Relaxed surfaces of ZrScSn2Ni2 (P-4m2)

Miller indices refer to the conventional cell with roughly a = 4.3 Å, c = 6.2 Å. A slab's termination, or an adsorbate's site, needn't be the most stable one. Unless it was free, the lattice is the bulk crystal's, which may come from another functional.

A (001) slab (4 Ni, 2 Sc, 4 Sn and 2 Zr atoms), relaxed in RPBE with the first 7 atoms held:
12
Lattice="4.3931 0 0 0 4.3931 0 0 0 25.8762" pbc="T T F"
Ni 2.197 0 6.398
Sn 2.197 2.197 7.726
Zr 0 0 7.867
Ni 0 2.197 9.309
Sn 0 0 10.895
Sc 2.197 2.197 10.895
Ni 2.197 0 12.481
Zr 0 0 13.981
Sn 2.197 2.197 14.008
Ni 0 2.197 15.576
Sn 0 0 17.105
Sc 2.197 2.197 17.05

A (001) slab with C added as an adsorbate (1 C, 8 Ni, 4 Sc, 8 Sn and 4 Zr atoms), relaxed in RPBE with the first 14 atoms held:
25
Lattice="4.3931 4.3931 0 -4.3931 4.3931 0 0 0 25.8762" pbc="T T F"
Ni -2.197 4.393 6.398
Ni 2.197 4.393 6.398
Sn -2.197 2.197 7.726
Sn 2.197 2.197 7.726
Zr 0 0 7.867
Zr 0 4.393 7.867
Ni 0 2.197 9.309
Ni 0 6.59 9.309
Sn 0 0 10.895
Sc -2.197 2.197 10.895
Sc 2.197 2.197 10.895
Sn 0 4.393 10.895
Ni -2.197 4.393 12.481
Ni 2.197 4.393 12.481
Sn 2.197 2.205 14.022
Zr -4.379 4.393 13.972
Zr -0.014 4.393 13.972
Sn 2.197 6.581 14.022
Ni 0 2.196 15.575
Ni 0 6.59 15.575
Sc -2.197 2.277 17.098
Sn -4.36 4.393 17.104
Sn -0.033 4.393 17.104
Sc -2.197 6.509 17.098
C -2.196 4.393 17.633

A (001) slab with C added as an adsorbate (1 C, 8 Ni, 4 Sc, 8 Sn and 4 Zr atoms), relaxed in RPBE with the first 16 atoms held:
25
Lattice="4.3931 4.3931 0 -4.3931 4.3931 0 0 0 25.8762" pbc="T T F"
Sn 0 0 6.249
Sn 0 4.393 6.249
Sc -2.197 2.197 6.312
Sc 2.197 2.197 6.312
Ni 0 2.197 7.782
Ni 0 6.59 7.782
Zr 0 0 9.366
Sn -2.197 2.197 9.366
Sn 2.197 2.197 9.366
Zr 0 4.393 9.366
Ni -2.197 4.393 10.895
Ni 2.197 4.393 10.895
Sn 0 0 12.481
Sc -2.197 2.197 12.481
Sc 2.197 2.197 12.481
Sn 0 4.393 12.481
Ni 0.019 2.183 14.115
Ni -0.002 6.598 14.098
Sn -2.177 2.282 15.544
Zr 0.107 4.411 15.565
Zr 4.324 4.375 15.594
Sn -2.19 6.53 15.625
C 2.284 4.317 16.429
Ni -2.096 4.362 17.066
Ni 1.402 5.345 17.644
